Relaxed point defects in Ba2W2N5 (C2/m)

Each is one defect in a periodic cell, named by the atoms that it adds and removes. Nearby atoms may have rearranged, and its site needn't be the most stable one. Unless it was free, the lattice is the bulk crystal's, which may come from another functional.

One interstitial He atom (Ba4HeN10W4), relaxed in r2SCAN with the lattice free:
19
Lattice="-5.8888 1.9777 0.0138 1.2343 -3.9519 -6.6194 -13.0094 0.0038 6.647" pbc="T T T"
N -4.529 -1.992 -6.546
N -6.47 -1.981 -4.152
N -3.937 -1.996 -2.413
Ba -12.241 -1.957 -2.079
Ba -6.357 -0.012 -2.066
W -15.684 -1.958 -0.566
W -9.804 -0.008 -0.615
N -9.58 -1.966 -0.081
N -3.65 -0.004 -0.128
N -11.667 0.019 0.014
N -7.889 0.007 0.138
N -13.745 -1.978 0.181
W -7.634 -1.971 0.652
W -1.752 -0.005 0.668
Ba -11.108 -1.961 2.096
Ba -5.092 -0.012 2.155
N -13.448 0.016 2.438
He -15.269 0.008 4.301
N -11.065 0.021 4.262

One W vacancy (Ba12N30W11), relaxed in r2SCAN:
53
Lattice="4.6206 -5.9509 6.5585 4.6206 5.9509 6.5585 -2.4161 0 13.122" pbc="T T T"
N 0.823 0 3.667
N 0.981 -2.147 6.521
N 0.981 2.147 6.521
N 2.813 0 7.141
W 2.729 -1.916 7.266
W 2.729 1.916 7.266
Ba 5.315 -3.981 8.624
Ba 5.315 3.981 8.624
Ba 5.361 0 8.67
N 2.669 -2.161 9.031
N 2.669 2.161 9.031
N -0.675 0 10.632
N 5.377 -1.895 10.808
N 5.377 1.895 10.808
Ba 2.789 0 10.891
Ba 3.364 -4.248 11.276
Ba 3.364 4.248 11.276
W -0.598 0 12.411
W 5.373 -1.92 12.588
W 5.373 1.92 12.588
N -0.295 -1.971 12.853
N -0.295 1.971 12.853
N -2.354 0 13.118
N 1.337 0 13.106
N 3.451 -1.985 13.166
N 7.297 -1.894 13.211
N 5.447 0 13.225
N 7.297 1.894 13.211
N 3.451 1.985 13.166
W 1.565 -2.02 13.663
W 1.565 2.02 13.663
W 7.382 0 13.802
Ba 4.204 -4.027 15.26
Ba 4.204 4.027 15.26
N 1.413 -1.951 15.423
N 1.413 1.951 15.423
Ba 3.938 0 15.526
N 7.372 0 15.558
N 3.876 -2.117 17.176
N 3.876 2.117 17.176
Ba 1.491 -3.944 17.421
Ba 0.734 0 17.426
Ba 1.491 3.944 17.421
W 3.961 -1.982 18.932
W 3.961 1.982 18.932
N 4.29 0 19.268
N 2.2 -2.027 19.623
N 2.2 2.027 19.623
N 5.874 -1.987 19.771
N 5.874 1.987 19.771
N 7.855 0 20.052
W 6.074 0 20.367
N 5.73 0 22.139

One N vacancy (Ba12N29W12), relaxed in r2SCAN:
53
Lattice="4.6206 -5.9509 6.5585 4.6206 5.9509 6.5585 -2.4161 0 13.122" pbc="T T T"
N 0.75 0 4.157
W 0.66 0 5.929
N 0.851 -2.016 6.397
N 0.851 2.016 6.397
N 4.593 -1.96 6.588
N 4.593 1.96 6.588
N 2.512 0 6.797
W 2.744 -1.998 7.206
W 2.744 1.998 7.206
Ba 5.308 -3.996 8.75
Ba 5.236 0 8.677
Ba 5.308 3.996 8.75
N 2.677 -2.076 8.978
N 2.677 2.076 8.978
N 5.258 -1.98 10.659
N -0.136 0 10.737
N 5.258 1.98 10.659
Ba 2.72 0 10.925
Ba 2.737 -3.984 10.997
Ba 2.737 3.984 10.997
W 5.206 -1.953 12.438
W 5.206 1.953 12.438
W -0.354 0 12.495
N 3.323 -1.906 13.038
N 5.534 0 12.995
N 3.323 1.906 13.038
N -2.391 0 13.1
N 7.125 -1.964 13.224
N 7.125 1.964 13.224
W 1.456 -2.022 13.689
W 7.464 0 13.73
W 1.456 2.022 13.689
Ba 4.07 -3.949 15.224
Ba 3.991 0 15.183
Ba 4.07 3.949 15.224
N 1.463 -1.821 15.463
N 7.486 0 15.519
N 1.463 1.821 15.463
N 4.107 -1.944 17.298
N 4.107 1.944 17.298
Ba 1.637 -3.955 17.648
Ba 1.551 0 17.586
Ba 1.637 3.955 17.648
W 4.068 -2.003 19.081
W 4.068 2.003 19.081
N 4.166 -3.966 19.518
N 4.166 3.966 19.518
N 4.291 0 19.623
N 8.035 0 19.634
N 5.951 -1.959 19.869
N 5.951 1.959 19.869
W 6.221 0 20.361
N 6.351 0 22.144
